Relaxed crystal structures

YPtAs (P63mc), relaxed in PBEsol:
{"group": "P6_3mc", "cell": {"a": 4.248, "c": 7.559}, "sites": [["Y", "2a", 0, 0, 0.25], ["Pt", "2b", "1/3", "2/3", 0.5209], ["As", "2b", "1/3", "2/3", 0.9815]]}

LaPtAs (P63/mmc), relaxed in r2SCAN:
{"group": "P6_3/mmc", "cell": {"a": 4.368, "c": 8.195}, "sites": [["La", "2a", 0, 0, 0], ["Pt", "2c", "1/3", "2/3", 0.25], ["As", "2d", "1/3", "2/3", 0.75]]}

ScPtAs (P63mc), relaxed in r2SCAN:
{"group": "P6_3mc", "cell": {"a": 4.228, "c": 6.915}, "sites": [["Sc", "2a", 0, 0, 0.25], ["Pt", "2b", "1/3", "2/3", 0.5633], ["As", "2b", "1/3", "2/3", 0.9579]]}

ZrPtSi (P63mc), relaxed in r2SCAN:
{"group": "P6_3mc", "cell": {"a": 4.221, "c": 6.689}, "sites": [["Zr", "2a", 0, 0, 0.25], ["Pt", "2b", "1/3", "2/3", 0.5698], ["Si", "2b", "1/3", "2/3", 0.9756]]}
